Relaxed structures: YAs on CdZnTe2(110)

The contact is strained to fit the semiconductor's face, in one or more orientations, and the learned potential PET-MAD chose the terminations. DFT then relaxed each cell, with the semiconductor's middle held.

A periodic cell with two interfaces (As22Cd19Te39Y27Zn18), relaxed in r2SCAN:
125
Lattice="4.4678 6.3763 0 -8.9355 6.3763 0 0.6015 0.4138 42.0846" pbc="T T T"
Zn -4.468 6.376 1.117
Zn 0 6.376 1.117
Zn 4.468 6.376 1.117
Te -6.702 7.841 1.117
Te -2.234 7.841 1.117
Te 2.234 7.841 1.117
Cd -2.234 3.188 3.351
Cd 2.234 3.188 3.351
Te -4.468 4.912 3.351
Te 0 4.912 3.351
Cd -2.234 9.565 3.351
Te -4.468 11.288 3.351
Zn -4.468 6.376 5.585
Zn 0 6.376 5.585
Zn 4.468 6.376 5.585
Te -6.702 7.841 5.585
Te -2.234 7.841 5.585
Te 2.234 7.841 5.585
Te -4.446 4.788 7.64
Cd -2.128 3.19 7.804
Te 0.047 4.935 7.79
Cd -2.325 9.567 7.826
Cd -6.651 9.532 7.876
Te -4.484 11.323 7.868
Zn -4.366 6.323 9.704
Zn -0.035 6.538 9.911
Te -6.634 7.74 10.109
Te 2.32 7.863 10.057
Te -2.344 8.041 10.206
Zn -4.454 12.609 10.257
Te -3.972 4.505 11.649
Te -0.343 5.241 12.106
As -4.415 11.57 12.561
Y -4.94 7.179 12.708
Y -2.152 10.016 12.729
Y 2.238 6.74 12.874
Cd 1.245 2.955 12.971
As -1.081 2.17 14.712
As -3.258 8.359 14.669
Y -3.311 3.762 14.834
As -5.59 5.343 14.819
Y -0.928 6.832 14.931
As 1.284 5.247 15.048
Y -7.851 6.877 14.974
Y -5.43 10.097 15.017
As -2.16 5.299 16.893
As 0.102 8.514 16.931
Y 0.079 3.689 17.026
Y -4.407 6.89 16.963
Y 2.342 6.919 17.034
As -6.631 8.477 17.009
Y -2.141 10.078 16.97
As -4.366 11.674 17.065
As -1.038 2.117 19.148
Y -3.267 3.719 19.074
As -5.498 5.308 19.092
As 1.196 5.302 19.131
Y -1.03 6.904 19.065
As -3.27 8.487 19.083
Y -5.508 10.07 19.15
Y -7.732 6.905 19.162
Y 0.09 3.704 21.23
As -2.145 5.313 21.193
Y -4.383 6.912 21.205
Y 2.305 6.887 21.244
As 0.087 8.501 21.186
Y -2.145 10.09 21.206
As -6.614 8.497 21.305
As -4.391 11.671 21.274
Y -3.222 3.742 23.215
Y -1.058 6.885 23.22
As -1.071 2.075 23.398
As -5.487 5.278 23.386
As 1.177 5.307 23.443
Y -7.734 6.881 23.358
As -3.222 8.55 23.401
Y -5.499 10.088 23.384
As -2.155 5.357 25.387
Y -4.306 6.878 25.393
Y -0.057 3.734 25.457
Y 2.195 6.92 25.487
Y -1.976 10.059 25.511
Te -6.673 8.464 25.799
Te -4.352 11.71 25.816
Cd -0.821 7.374 26.733
Cd -3.134 3.215 26.89
Cd -3.987 9.007 27.681
Te 1.017 5.327 27.835
Te -5.061 5.118 27.911
Te -1.656 2.084 29.608
Te -1.694 7.93 29.74
Te -6.009 8.44 29.828
Zn -4.054 6.613 30.011
Zn 0.735 6.8 30.022
Zn 0.586 0.975 30.28
Cd -1.682 9.816 31.836
Cd -1.586 3.606 31.962
Te -3.784 11.761 32.029
Cd -6.025 10.062 32.106
Te -3.928 5.157 32.173
Te 0.644 5.319 32.183
Te -1.67 8.264 34.242
Te -1.613 1.897 34.251
Zn -8.315 6.81 34.292
Zn -3.87 6.771 34.284
Zn 0.594 6.849 34.323
Te -6.073 8.262 34.285
Cd -1.632 3.602 36.5
Te -3.866 5.326 36.5
Te 0.601 5.326 36.5
Cd -6.1 9.978 36.5
Cd -1.632 9.978 36.5
Te -3.866 11.702 36.5
Zn -8.334 6.79 38.734
Zn -3.866 6.79 38.734
Zn 0.601 6.79 38.734
Te -6.1 8.255 38.734
Te -1.632 8.255 38.734
Te 2.835 8.255 38.734
Cd -1.632 3.602 40.968
Te -3.866 5.326 40.968
Te 0.601 5.326 40.968
Cd -6.1 9.978 40.968
Cd -1.632 9.978 40.968
Te -3.866 11.702 40.968
